Relaxed structures from a DFT study of the fcc Rh(111) / 3.6 F atoms per nm² / fcc Rh(111) junction

They can include metastable forms and reference structures, such as a clean host or a free molecule. Learned potentials proposed many of the starting structures, and made any amorphous part.

The stack (F2Rh89), relaxed in r2SCAN under constraints:
91
Lattice="8.0627 0 0 -4.0313 6.9825 0 0 0 33" pbc="T T F"
Rh 0 1.552 6.5
Rh 2.688 1.552 6.5
Rh 5.375 1.552 6.5
Rh -1.344 3.879 6.5
Rh 1.344 3.879 6.5
Rh 4.031 3.879 6.5
Rh -2.688 6.207 6.5
Rh 0 6.207 6.5
Rh 2.688 6.207 6.5
Rh 1.344 0.776 8.694
Rh 4.031 0.776 8.694
Rh 6.719 0.776 8.694
Rh 0 3.103 8.694
Rh 2.688 3.103 8.694
Rh 5.375 3.103 8.694
Rh -1.344 5.431 8.694
Rh 1.344 5.431 8.694
Rh 4.031 5.431 8.694
Rh 0 0 10.865
Rh 2.681 0.003 10.877
Rh 5.374 0.003 10.863
Rh -1.345 2.329 10.872
Rh 1.344 2.327 10.864
Rh 4.034 2.329 10.865
Rh -2.687 4.653 10.865
Rh -0.002 4.655 10.863
Rh 2.687 4.656 10.862
Rh 2.692 1.542 13.065
Rh 0.001 1.552 13.082
Rh 5.378 1.555 13.083
Rh -1.343 3.876 13.083
Rh 1.344 3.856 13.052
Rh 4.033 3.879 13.076
Rh -2.677 6.209 13.065
Rh 0.006 6.204 13.078
Rh 2.707 6.22 13.052
Rh 1.354 5.426 15.115
Rh 2.686 3.077 15.241
Rh 4.054 5.448 15.24
Rh 1.339 0.779 15.294
Rh 4.025 0.768 15.275
Rh 6.722 0.772 15.297
Rh 0.007 3.105 15.297
Rh 5.361 3.113 15.285
Rh -1.341 5.441 15.275
F 1.82 5.161 17.119
Rh 2.654 0.024 17.51
Rh -0.009 0.05 17.515
Rh 4.017 2.232 17.471
Rh 1.3 2.319 17.515
Rh 6.7 2.345 17.521
Rh -2.608 4.723 17.472
Rh 5.338 0.139 17.565
Rh -0.133 4.625 17.565
F 3.489 4.196 17.9
Rh -0.045 1.583 19.737
Rh 2.634 1.592 19.733
Rh -2.746 6.242 19.732
Rh -0.039 6.235 19.746
Rh 5.332 1.595 19.756
Rh -1.397 3.905 19.756
Rh 1.268 3.899 19.788
Rh 2.638 6.27 19.787
Rh 3.968 3.922 19.899
Rh 1.292 0.812 21.96
Rh 3.978 0.809 21.959
Rh 6.663 0.821 21.976
Rh -0.061 3.138 21.976
Rh 2.62 3.129 21.983
Rh 5.315 3.144 21.957
Rh -1.394 5.47 21.959
Rh 1.289 5.468 21.963
Rh 3.98 5.487 21.983
Rh 2.637 0.036 24.137
Rh 5.325 0.036 24.137
Rh 8.012 0.036 24.137
Rh 1.293 2.363 24.137
Rh 3.981 2.363 24.137
Rh 6.668 2.363 24.137
Rh -0.051 4.691 24.137
Rh 2.637 4.691 24.137
Rh 5.325 4.691 24.137
Rh -0.051 1.587 26.332
Rh 2.637 1.587 26.332
Rh 5.325 1.587 26.332
Rh -1.394 3.915 26.332
Rh 1.293 3.915 26.332
Rh 3.981 3.915 26.332
Rh -2.738 6.242 26.332
Rh -0.051 6.242 26.332
Rh 2.637 6.242 26.332

The stack (F2Rh89), relaxed in r2SCAN under constraints:
91
Lattice="8.0627 0 0 -4.0313 6.9825 0 0 0 33" pbc="T T F"
Rh 0 1.552 6.5
Rh 2.688 1.552 6.5
Rh 5.375 1.552 6.5
Rh -1.344 3.879 6.5
Rh 1.344 3.879 6.5
Rh 4.031 3.879 6.5
Rh -2.688 6.207 6.5
Rh 0 6.207 6.5
Rh 2.688 6.207 6.5
Rh 1.344 0.776 8.694
Rh 4.031 0.776 8.694
Rh 6.719 0.776 8.694
Rh 0 3.103 8.694
Rh 2.688 3.103 8.694
Rh 5.375 3.103 8.694
Rh -1.344 5.431 8.694
Rh 1.344 5.431 8.694
Rh 4.031 5.431 8.694
Rh 0.021 0.013 10.838
Rh 2.694 0.003 10.857
Rh 5.37 0.003 10.853
Rh 1.349 2.332 10.857
Rh 4.033 2.329 10.865
Rh 6.714 2.328 10.861
Rh 2.687 4.648 10.853
Rh 0 4.655 10.868
Rh 5.373 4.651 10.861
Rh 2.715 6.222 12.913
Rh -0.006 1.574 13.043
Rh -2.67 6.189 13.043
Rh 2.667 1.54 13.09
Rh 5.372 1.542 13.109
Rh -1.355 3.872 13.101
Rh 1.334 3.881 13.085
Rh 4.021 3.88 13.109
Rh -0.003 6.196 13.084
F 3.119 6.454 14.924
Rh 3.994 2.305 15.344
Rh 6.659 2.33 15.331
Rh 1.311 2.406 15.296
Rh -0.048 4.627 15.326
Rh 5.348 4.602 15.332
Rh -1.291 6.912 15.295
Rh 5.216 0.031 15.39
Rh 2.634 4.5 15.391
F 0.764 0.44 15.702
Rh -0.073 3.056 17.542
Rh 5.314 3.064 17.549
Rh -1.419 5.386 17.543
Rh 3.961 0.743 17.574
Rh 6.627 0.748 17.599
Rh 2.627 3.051 17.574
Rh 1.287 5.395 17.558
Rh 3.964 5.36 17.599
Rh 1.269 0.728 17.712
Rh -0.086 1.518 19.786
Rh 2.61 1.502 19.76
Rh 5.297 1.509 19.778
Rh -1.413 3.834 19.76
Rh 1.272 3.837 19.762
Rh 3.958 3.826 19.777
Rh -2.756 6.14 19.786
Rh -0.068 6.157 19.761
Rh 2.618 6.161 19.766
Rh 1.276 2.285 21.98
Rh 3.968 2.285 21.964
Rh 6.651 2.282 21.977
Rh -0.068 4.611 21.971
Rh 2.616 4.611 21.977
Rh 5.306 4.61 21.978
Rh -1.41 6.937 21.98
Rh 1.274 6.935 21.978
Rh 3.963 6.938 21.979
Rh 1.275 0.731 24.148
Rh 3.963 0.731 24.148
Rh 6.65 0.731 24.148
Rh -0.069 3.058 24.148
Rh 2.619 3.058 24.148
Rh 5.306 3.058 24.148
Rh -1.413 5.386 24.148
Rh 1.275 5.386 24.148
Rh 3.963 5.386 24.148
Rh -0.069 1.507 26.342
Rh 2.619 1.507 26.342
Rh 5.306 1.507 26.342
Rh -1.413 3.834 26.342
Rh 1.275 3.834 26.342
Rh 3.963 3.834 26.342
Rh -2.756 6.162 26.342
Rh -0.069 6.162 26.342
Rh 2.619 6.162 26.342

The stack (F2Rh89), relaxed in r2SCAN under constraints:
91
Lattice="8.0627 0 0 -4.0313 6.9825 0 0 0 33" pbc="T T F"
Rh 0 1.552 6.5
Rh 2.688 1.552 6.5
Rh 5.375 1.552 6.5
Rh -1.344 3.879 6.5
Rh 1.344 3.879 6.5
Rh 4.031 3.879 6.5
Rh -2.688 6.207 6.5
Rh 0 6.207 6.5
Rh 2.688 6.207 6.5
Rh 1.344 0.776 8.694
Rh 4.031 0.776 8.694
Rh 6.719 0.776 8.694
Rh 0 3.103 8.694
Rh 2.688 3.103 8.694
Rh 5.375 3.103 8.694
Rh -1.344 5.431 8.694
Rh 1.344 5.431 8.694
Rh 4.031 5.431 8.694
Rh 0.003 0.002 10.856
Rh 2.686 0.001 10.86
Rh 5.374 0.002 10.855
Rh 1.345 2.325 10.857
Rh 4.031 2.328 10.86
Rh 6.717 2.33 10.864
Rh -2.687 4.655 10.861
Rh -0.001 4.656 10.855
Rh 2.687 4.656 10.854
Rh 0.007 1.547 13.084
Rh 2.689 1.547 13.082
Rh 5.377 1.549 13.062
Rh -1.34 3.878 13.062
Rh 1.329 3.863 13.05
Rh 4.036 3.875 13.08
Rh -2.685 6.206 13.082
Rh 0.003 6.204 13.075
Rh 2.692 6.227 13.05
Rh 2.698 4.65 15.126
Rh 5.384 0.016 15.254
Rh -1.329 2.319 15.301
Rh 1.349 2.327 15.306
Rh 4.048 2.331 15.281
Rh -0.011 4.637 15.252
Rh 5.381 4.638 15.281
Rh -1.321 6.968 15.294
Rh 4.032 6.977 15.306
F 2.199 4.931 17.122
Rh 1.368 0.756 17.518
Rh 6.768 0.781 17.512
Rh 4.053 0.874 17.463
Rh 0.015 3.052 17.512
Rh 5.416 3.076 17.507
Rh -1.42 5.356 17.464
Rh 2.73 2.969 17.558
Rh 4.165 5.455 17.558
F 0.534 5.896 17.914
Rh 0.052 1.516 19.736
Rh 5.434 1.508 19.733
Rh -1.28 3.841 19.733
Rh 4.075 3.848 19.746
Rh 2.738 1.505 19.753
Rh 1.399 3.812 19.788
Rh -2.628 6.177 19.753
Rh 2.769 6.184 19.789
Rh 0.071 6.159 19.909
Rh -1.287 2.288 21.961
Rh 1.405 2.278 21.977
Rh 4.09 2.291 21.96
Rh -2.632 4.612 21.959
Rh 0.057 4.595 21.986
Rh 2.748 4.614 21.965
Rh -3.965 6.945 21.976
Rh -1.28 6.939 21.959
Rh 1.417 6.954 21.985
Rh 1.4 0.737 24.139
Rh 4.088 0.737 24.139
Rh 6.775 0.737 24.139
Rh 0.057 3.064 24.139
Rh 2.744 3.064 24.139
Rh 5.432 3.064 24.139
Rh -1.287 5.392 24.139
Rh 1.4 5.392 24.139
Rh 4.088 5.392 24.139
Rh 0.057 1.513 26.334
Rh 2.744 1.513 26.334
Rh 5.432 1.513 26.334
Rh -1.287 3.84 26.334
Rh 1.4 3.84 26.334
Rh 4.088 3.84 26.334
Rh -2.631 6.168 26.334
Rh 0.057 6.168 26.334
Rh 2.744 6.168 26.334

The stack (F2Rh89), relaxed in r2SCAN under constraints:
91
Lattice="8.0627 0 0 -4.0313 6.9825 0 0 0 33" pbc="T T F"
Rh 0 1.552 6.5
Rh 2.688 1.552 6.5
Rh 5.375 1.552 6.5
Rh -1.344 3.879 6.5
Rh 1.344 3.879 6.5
Rh 4.031 3.879 6.5
Rh -2.688 6.207 6.5
Rh 0 6.207 6.5
Rh 2.688 6.207 6.5
Rh 1.344 0.776 8.694
Rh 4.031 0.776 8.694
Rh 6.719 0.776 8.694
Rh 0 3.103 8.694
Rh 2.688 3.103 8.694
Rh 5.375 3.103 8.694
Rh -1.344 5.431 8.694
Rh 1.344 5.431 8.694
Rh 4.031 5.431 8.694
Rh 5.375 4.644 10.849
Rh -1.34 2.323 10.866
Rh 1.344 2.334 10.862
Rh 4.027 2.322 10.866
Rh 0.001 4.657 10.871
Rh 2.687 4.657 10.871
Rh -1.342 6.978 10.866
Rh 1.344 6.979 10.872
Rh 4.03 6.978 10.866
Rh -0.039 1.555 13.011
Rh 2.726 1.555 13.011
Rh -2.688 6.19 13.017
Rh 5.375 1.552 13.082
Rh -1.355 3.881 13.058
Rh 1.344 3.905 13.066
Rh 4.042 3.881 13.058
Rh -0.014 6.223 13.09
Rh 2.701 6.223 13.09
F 1.344 1.7 14.926
Rh 4.07 0.776 15.32
Rh 6.68 0.776 15.32
Rh 5.375 3.09 15.319
Rh -0.071 3.17 15.314
Rh 2.759 3.171 15.315
Rh -1.256 5.329 15.296
Rh 3.944 5.33 15.296
Rh 1.344 5.455 15.311
F -2.687 6.792 15.719
Rh 5.375 1.565 17.545
Rh 1.344 3.882 17.539
Rh -0.007 6.233 17.54
Rh 2.695 6.233 17.54
Rh -0.022 1.584 17.586
Rh 2.71 1.584 17.586
Rh -1.35 3.886 17.566
Rh 4.038 3.886 17.566
Rh -2.687 6.224 17.715
Rh 1.344 2.351 19.748
Rh 0.004 4.677 19.743
Rh 2.684 4.677 19.743
Rh -0.018 0.03 19.777
Rh 2.706 0.03 19.777
Rh 5.375 0.02 19.751
Rh -1.349 2.352 19.768
Rh 4.036 2.352 19.768
Rh -2.687 4.677 19.759
Rh 1.344 0.793 21.967
Rh 4.031 0.79 21.969
Rh 6.72 0.79 21.969
Rh 0.003 3.121 21.965
Rh 2.685 3.121 21.965
Rh 5.375 3.11 21.956
Rh -1.342 5.445 21.966
Rh 1.344 5.445 21.959
Rh 4.03 5.445 21.966
Rh 0 1.567 24.137
Rh 2.688 1.567 24.137
Rh 5.375 1.567 24.137
Rh -1.344 3.895 24.137
Rh 1.344 3.895 24.137
Rh 4.031 3.895 24.137
Rh -2.687 6.222 24.137
Rh 0 6.222 24.137
Rh 2.688 6.222 24.137
Rh 0 0.016 26.331
Rh 2.688 0.016 26.331
Rh 5.375 0.016 26.331
Rh -1.344 2.343 26.331
Rh 1.344 2.343 26.331
Rh 4.031 2.343 26.331
Rh -2.687 4.671 26.331
Rh 0 4.671 26.331
Rh 2.688 4.671 26.331

The stack (F2Rh89), relaxed in r2SCAN under constraints:
91
Lattice="8.0627 0 0 -4.0313 6.9825 0 0 0 33" pbc="T T F"
Rh 0 1.552 6.5
Rh 2.688 1.552 6.5
Rh 5.375 1.552 6.5
Rh -1.344 3.879 6.5
Rh 1.344 3.879 6.5
Rh 4.031 3.879 6.5
Rh -2.688 6.207 6.5
Rh 0 6.207 6.5
Rh 2.688 6.207 6.5
Rh 1.344 0.776 8.694
Rh 4.031 0.776 8.694
Rh 6.719 0.776 8.694
Rh 0 3.103 8.694
Rh 2.688 3.103 8.694
Rh 5.375 3.103 8.694
Rh -1.344 5.431 8.694
Rh 1.344 5.431 8.694
Rh 4.031 5.431 8.694
Rh 6.699 2.34 10.84
Rh 2.687 0.001 10.867
Rh 1.347 2.329 10.855
Rh 4.025 2.33 10.856
Rh 0.005 4.656 10.861
Rh 2.685 4.657 10.866
Rh 5.37 4.66 10.856
Rh 1.346 6.978 10.861
Rh 4.032 6.979 10.855
Rh -0.027 1.568 12.924
Rh 5.358 1.534 13.043
Rh -1.337 3.903 13.043
Rh 2.691 1.542 13.078
Rh 1.347 3.872 13.112
Rh 4.05 3.869 13.088
Rh -2.678 6.21 13.079
Rh 0.013 6.2 13.101
Rh 2.696 6.207 13.113
F -0.464 1.818 14.94
Rh 3.967 2.25 15.278
Rh 2.727 4.63 15.342
Rh -2.655 4.748 15.278
Rh 0.058 4.656 15.33
Rh 1.371 6.931 15.33
Rh -1.297 6.955 15.315
Rh 1.492 2.353 15.377
Rh 4.083 6.841 15.378
F 5.917 2.79 15.714
Rh 4.112 0.731 17.542
Rh -1.268 5.38 17.541
Rh 1.409 0.736 17.563
Rh 6.798 0.705 17.607
Rh 0.099 3.066 17.608
Rh 2.768 3.061 17.575
Rh 1.415 5.386 17.554
Rh 4.106 5.377 17.575
Rh 5.485 3.037 17.735
Rh -1.237 2.262 19.807
Rh 1.434 2.272 19.787
Rh 4.109 2.274 19.79
Rh -2.605 4.611 19.79
Rh 0.08 4.609 19.778
Rh 2.77 4.604 19.774
Rh -3.94 6.927 19.786
Rh -1.259 6.931 19.776
Rh 1.421 6.931 19.778
Rh 0.085 1.501 21.987
Rh 2.768 1.5 21.983
Rh 5.456 1.499 21.987
Rh -1.26 3.831 21.987
Rh 1.428 3.831 21.983
Rh 4.113 3.83 21.982
Rh -2.604 6.16 21.982
Rh 0.085 6.155 21.969
Rh 2.769 6.155 21.982
Rh 1.427 0.726 24.156
Rh 4.114 0.726 24.156
Rh 6.802 0.726 24.156
Rh 0.083 3.053 24.156
Rh 2.771 3.053 24.156
Rh 5.458 3.053 24.156
Rh -1.261 5.381 24.156
Rh 1.427 5.381 24.156
Rh 4.114 5.381 24.156
Rh -1.261 2.277 26.35
Rh 1.427 2.277 26.35
Rh 4.114 2.277 26.35
Rh -2.604 4.605 26.35
Rh 0.083 4.605 26.35
Rh 2.771 4.605 26.35
Rh -3.948 6.932 26.35
Rh -1.261 6.932 26.35
Rh 1.427 6.932 26.35

The stack (F2Rh88), relaxed in r2SCAN under constraints:
90
Lattice="8.0627 0 0 -4.0313 6.9825 0 0 0 33" pbc="T T F"
Rh 0 1.552 6.5
Rh 2.688 1.552 6.5
Rh 5.375 1.552 6.5
Rh -1.344 3.879 6.5
Rh 1.344 3.879 6.5
Rh 4.031 3.879 6.5
Rh -2.688 6.207 6.5
Rh 0 6.207 6.5
Rh 2.688 6.207 6.5
Rh 1.344 0.776 8.694
Rh 4.031 0.776 8.694
Rh 6.719 0.776 8.694
Rh 0 3.103 8.694
Rh 2.688 3.103 8.694
Rh 5.375 3.103 8.694
Rh -1.344 5.431 8.694
Rh 1.344 5.431 8.694
Rh 4.031 5.431 8.694
Rh -0.001 0.002 10.869
Rh 1.34 2.326 10.857
Rh 4.027 2.32 10.857
Rh 6.71 2.321 10.884
Rh -2.683 4.655 10.864
Rh -0.006 4.656 10.855
Rh 2.691 4.653 10.863
Rh -1.348 6.982 10.864
Rh 1.343 6.977 10.857
Rh 5.358 1.562 13.035
Rh 4.01 3.878 12.996
Rh 2.694 1.549 13.069
Rh 0.006 1.574 13.062
Rh -1.338 3.881 13.092
Rh 1.327 3.893 13.056
Rh -2.665 6.197 13.074
Rh -0.008 6.215 13.076
Rh 2.661 6.212 13.059
F 4.817 1.173 15.248
Rh 6.857 0.73 15.264
Rh 1.372 0.77 15.262
Rh 0.03 3.104 15.262
Rh 2.616 3.072 15.263
F 4.773 3.485 15.265
Rh 1.339 5.419 15.265
Rh -1.293 5.501 15.262
Rh 4.044 5.482 15.265
Rh -1.339 3.88 17.433
Rh -0.006 6.216 17.447
Rh 2.697 1.546 17.459
Rh 0.008 1.571 17.463
Rh 5.362 1.56 17.496
Rh 1.331 3.889 17.468
Rh 4.013 3.878 17.537
Rh -2.662 6.196 17.454
Rh 2.664 6.21 17.469
Rh 0.003 0 19.647
Rh 6.712 2.32 19.632
Rh 1.344 2.324 19.658
Rh 4.03 2.318 19.664
Rh -2.68 4.655 19.655
Rh -0.005 4.655 19.656
Rh 2.69 4.651 19.655
Rh -1.345 6.98 19.655
Rh 1.345 6.978 19.659
Rh 0.002 3.098 21.836
Rh 1.343 5.429 21.838
Rh 1.345 0.771 21.861
Rh 4.034 0.773 21.862
Rh 6.722 0.774 21.862
Rh 2.692 3.098 21.864
Rh 5.379 3.1 21.86
Rh -1.345 5.427 21.862
Rh 4.033 5.429 21.861
Rh 0.001 1.55 24.03
Rh 2.689 1.55 24.03
Rh 5.376 1.55 24.03
Rh -1.343 3.878 24.03
Rh 1.345 3.878 24.03
Rh 4.033 3.878 24.03
Rh -2.686 6.205 24.03
Rh 0.001 6.205 24.03
Rh 2.689 6.205 24.03
Rh -1.343 2.326 26.224
Rh 1.345 2.326 26.224
Rh 4.033 2.326 26.224
Rh -2.686 4.653 26.224
Rh 0.001 4.653 26.224
Rh 2.689 4.653 26.224
Rh -4.03 6.981 26.224
Rh -1.343 6.981 26.224
Rh 1.345 6.981 26.224

The stack (F2Rh89), relaxed in r2SCAN under constraints:
91
Lattice="8.0627 0 0 -4.0313 6.9825 0 0 0 33" pbc="T T F"
Rh 0 1.552 6.5
Rh 2.688 1.552 6.5
Rh 5.375 1.552 6.5
Rh -1.344 3.879 6.5
Rh 1.344 3.879 6.5
Rh 4.031 3.879 6.5
Rh -2.688 6.207 6.5
Rh 0 6.207 6.5
Rh 2.688 6.207 6.5
Rh 1.344 0.776 8.694
Rh 4.031 0.776 8.694
Rh 6.719 0.776 8.694
Rh 0 3.103 8.694
Rh 2.688 3.103 8.694
Rh 5.375 3.103 8.694
Rh -1.344 5.431 8.694
Rh 1.344 5.431 8.694
Rh 4.031 5.431 8.694
Rh 2.688 0 10.863
Rh -1.344 2.327 10.85
Rh 1.339 2.323 10.861
Rh 4.036 2.323 10.861
Rh 2.688 4.647 10.857
Rh 0.004 4.657 10.858
Rh 5.371 4.657 10.858
Rh 1.344 6.975 10.855
Rh 4.031 6.975 10.855
Rh 0.043 1.587 13
Rh 5.332 1.587 13
Rh -1.344 3.904 13.016
Rh 2.688 1.567 13.086
Rh 1.333 3.886 13.105
Rh 4.042 3.886 13.105
Rh -2.679 6.214 13.077
Rh -0.008 6.214 13.077
Rh 2.688 6.188 13.058
F 6.718 1.402 14.83
Rh 2.687 0.049 15.316
Rh 1.374 2.345 15.322
Rh 4.001 2.345 15.322
Rh 2.687 4.644 15.33
Rh -2.749 4.763 15.345
Rh 0.061 4.762 15.345
Rh -3.971 6.904 15.317
Rh 1.283 6.903 15.317
F -1.344 3.263 15.657
Rh 1.329 0.812 17.521
Rh 4.046 0.812 17.521
Rh 2.687 3.118 17.533
Rh 6.719 0.787 17.583
Rh 0.035 3.131 17.606
Rh 5.34 3.131 17.606
Rh -1.344 5.479 17.558
Rh 1.357 5.459 17.557
Rh 4.018 5.459 17.557
Rh 0.001 1.571 19.743
Rh 2.687 1.569 19.733
Rh 5.374 1.571 19.743
Rh 1.341 3.9 19.737
Rh 4.034 3.9 19.737
Rh -2.687 6.232 19.744
Rh -0.001 6.232 19.744
Rh -1.344 3.908 19.753
Rh 2.687 6.224 19.754
Rh 2.687 0.024 21.947
Rh 1.344 2.348 21.949
Rh 4.031 2.348 21.949
Rh 2.687 4.677 21.929
Rh 0 0.026 21.952
Rh 5.375 0.026 21.952
Rh -1.344 2.351 21.951
Rh -2.689 4.68 21.954
Rh 0.002 4.68 21.954
Rh 1.344 0.8 24.121
Rh 4.031 0.8 24.121
Rh 6.719 0.8 24.121
Rh 0 3.127 24.121
Rh 2.687 3.127 24.121
Rh 5.375 3.127 24.121
Rh -1.344 5.455 24.121
Rh 1.344 5.455 24.121
Rh 4.031 5.455 24.121
Rh 0 1.575 26.315
Rh 2.687 1.575 26.315
Rh 5.375 1.575 26.315
Rh -1.344 3.903 26.315
Rh 1.344 3.903 26.315
Rh 4.031 3.903 26.315
Rh -2.688 6.23 26.315
Rh 0 6.23 26.315
Rh 2.687 6.23 26.315

The stack (F2Rh89), relaxed in r2SCAN under constraints:
91
Lattice="8.0627 0 0 -4.0313 6.9825 0 0 0 33" pbc="T T F"
Rh 0 1.552 6.5
Rh 2.688 1.552 6.5
Rh 5.375 1.552 6.5
Rh -1.344 3.879 6.5
Rh 1.344 3.879 6.5
Rh 4.031 3.879 6.5
Rh -2.688 6.207 6.5
Rh 0 6.207 6.5
Rh 2.688 6.207 6.5
Rh 1.344 0.776 8.694
Rh 4.031 0.776 8.694
Rh 6.719 0.776 8.694
Rh 0 3.103 8.694
Rh 2.688 3.103 8.694
Rh 5.375 3.103 8.694
Rh -1.344 5.431 8.694
Rh 1.344 5.431 8.694
Rh 4.031 5.431 8.694
Rh 0 0 10.864
Rh 2.689 0.001 10.872
Rh 5.373 0.001 10.865
Rh -1.344 2.328 10.862
Rh 1.346 2.327 10.863
Rh 4.03 2.325 10.865
Rh -2.687 4.655 10.865
Rh 0.001 4.658 10.863
Rh 2.694 4.658 10.877
Rh 0 1.529 13.053
Rh 2.687 1.548 13.083
Rh 5.374 1.552 13.077
Rh -1.363 3.892 13.053
Rh 1.338 3.876 13.078
Rh 4.021 3.881 13.065
Rh -2.688 6.207 13.082
Rh -0.003 6.21 13.083
Rh 2.683 6.198 13.065
Rh -0.009 3.099 15.117
Rh 6.721 0.75 15.242
Rh 5.353 3.121 15.241
Rh 1.337 0.778 15.297
Rh 4.046 0.786 15.285
Rh 2.685 3.114 15.275
Rh -1.346 5.427 15.297
Rh 1.35 5.424 15.275
Rh 4.036 5.435 15.294
F -0.477 2.833 17.12
Rh 2.706 0.017 17.521
Rh 3.951 2.395 17.472
Rh -2.679 4.705 17.515
Rh 2.721 4.679 17.51
Rh 1.358 6.887 17.471
Rh -3.988 6.974 17.515
Rh 1.477 2.298 17.565
Rh 0.037 4.793 17.564
F 5.916 1.868 17.9
Rh 1.382 3.908 19.747
Rh 4.089 3.914 19.733
Rh -2.643 6.238 19.737
Rh 2.741 6.247 19.733
Rh 0.075 1.571 19.788
Rh 2.74 1.577 19.756
Rh -1.294 3.942 19.788
Rh 0.043 6.249 19.756
Rh 5.438 1.595 19.9
Rh 1.405 0.81 21.976
Rh 4.091 0.817 21.957
Rh 6.786 0.802 21.983
Rh 0.054 3.14 21.964
Rh 2.738 3.142 21.959
Rh 5.427 3.159 21.983
Rh -1.288 5.476 21.977
Rh 1.397 5.464 21.959
Rh 4.083 5.467 21.96
Rh 0.05 0.036 24.138
Rh 2.738 0.036 24.138
Rh 5.426 0.036 24.138
Rh -1.293 2.363 24.138
Rh 1.394 2.363 24.138
Rh 4.082 2.363 24.138
Rh -2.637 4.691 24.138
Rh 0.05 4.691 24.138
Rh 2.738 4.691 24.138
Rh 0.05 1.587 26.332
Rh 2.738 1.587 26.332
Rh 5.426 1.587 26.332
Rh -1.293 3.915 26.332
Rh 1.394 3.915 26.332
Rh 4.082 3.915 26.332
Rh -2.637 6.242 26.332
Rh 0.05 6.242 26.332
Rh 2.738 6.242 26.332

The stack (F2Rh88), relaxed in r2SCAN under constraints:
90
Lattice="8.0627 0 0 -4.0313 6.9825 0 0 0 33" pbc="T T F"
Rh 0 1.552 6.5
Rh 2.688 1.552 6.5
Rh 5.375 1.552 6.5
Rh -1.344 3.879 6.5
Rh 1.344 3.879 6.5
Rh 4.031 3.879 6.5
Rh -2.688 6.207 6.5
Rh 0 6.207 6.5
Rh 2.688 6.207 6.5
Rh 1.344 0.776 8.694
Rh 4.031 0.776 8.694
Rh 6.719 0.776 8.694
Rh 0 3.103 8.694
Rh 2.688 3.103 8.694
Rh 5.375 3.103 8.694
Rh -1.344 5.431 8.694
Rh 1.344 5.431 8.694
Rh 4.031 5.431 8.694
Rh -2.686 4.651 10.848
Rh 0.003 0.001 10.865
Rh 2.687 0.004 10.855
Rh 5.378 0 10.856
Rh -1.343 2.326 10.851
Rh 1.343 2.327 10.855
Rh 4.03 2.327 10.858
Rh 0.001 4.657 10.852
Rh 2.689 4.651 10.867
Rh -1.34 3.873 13.03
Rh 1.344 3.871 13.034
Rh -2.688 6.218 13.045
Rh 2.705 6.214 13.028
Rh -0.014 1.527 13.088
Rh 2.671 1.564 13.092
Rh 5.376 1.563 13.063
Rh 4.019 3.895 13.066
Rh 0.007 6.202 13.072
Rh -2.629 4.621 15.218
Rh -0.062 4.635 15.243
Rh 2.658 0.042 15.272
Rh 5.334 0.124 15.279
Rh 1.291 2.263 15.271
Rh 4 2.344 15.268
Rh 6.71 2.33 15.261
F 2.011 5.059 15.321
F 4.034 6.138 15.49
Rh -0.008 3.127 17.445
Rh 5.338 3.127 17.45
Rh 1.318 0.826 17.469
Rh 3.986 0.82 17.466
Rh 6.693 0.823 17.478
Rh 2.668 3.13 17.451
Rh -1.382 5.478 17.451
Rh 1.305 5.483 17.537
Rh 3.989 5.479 17.526
Rh 4.011 3.934 19.639
Rh -0.022 1.589 19.666
Rh 2.663 1.595 19.666
Rh 5.353 1.597 19.664
Rh -1.368 3.913 19.651
Rh 1.321 3.907 19.662
Rh -2.703 6.243 19.668
Rh -0.02 6.238 19.651
Rh 2.665 6.252 19.676
Rh 2.664 0.036 21.847
Rh 4.01 2.356 21.848
Rh 5.354 0.034 21.869
Rh 8.041 0.033 21.869
Rh 1.32 2.366 21.871
Rh 6.697 2.364 21.868
Rh -0.024 4.69 21.867
Rh 2.666 4.688 21.867
Rh 5.352 4.685 21.869
Rh 1.32 0.81 24.036
Rh 4.007 0.81 24.036
Rh 6.695 0.81 24.036
Rh -0.024 3.138 24.036
Rh 2.663 3.138 24.036
Rh 5.351 3.138 24.036
Rh -1.368 5.465 24.036
Rh 1.32 5.465 24.036
Rh 4.007 5.465 24.036
Rh -0.024 1.586 26.231
Rh 2.663 1.586 26.231
Rh 5.351 1.586 26.231
Rh -1.368 3.914 26.231
Rh 1.32 3.914 26.231
Rh 4.007 3.914 26.231
Rh -2.712 6.241 26.231
Rh -0.024 6.241 26.231
Rh 2.663 6.241 26.231
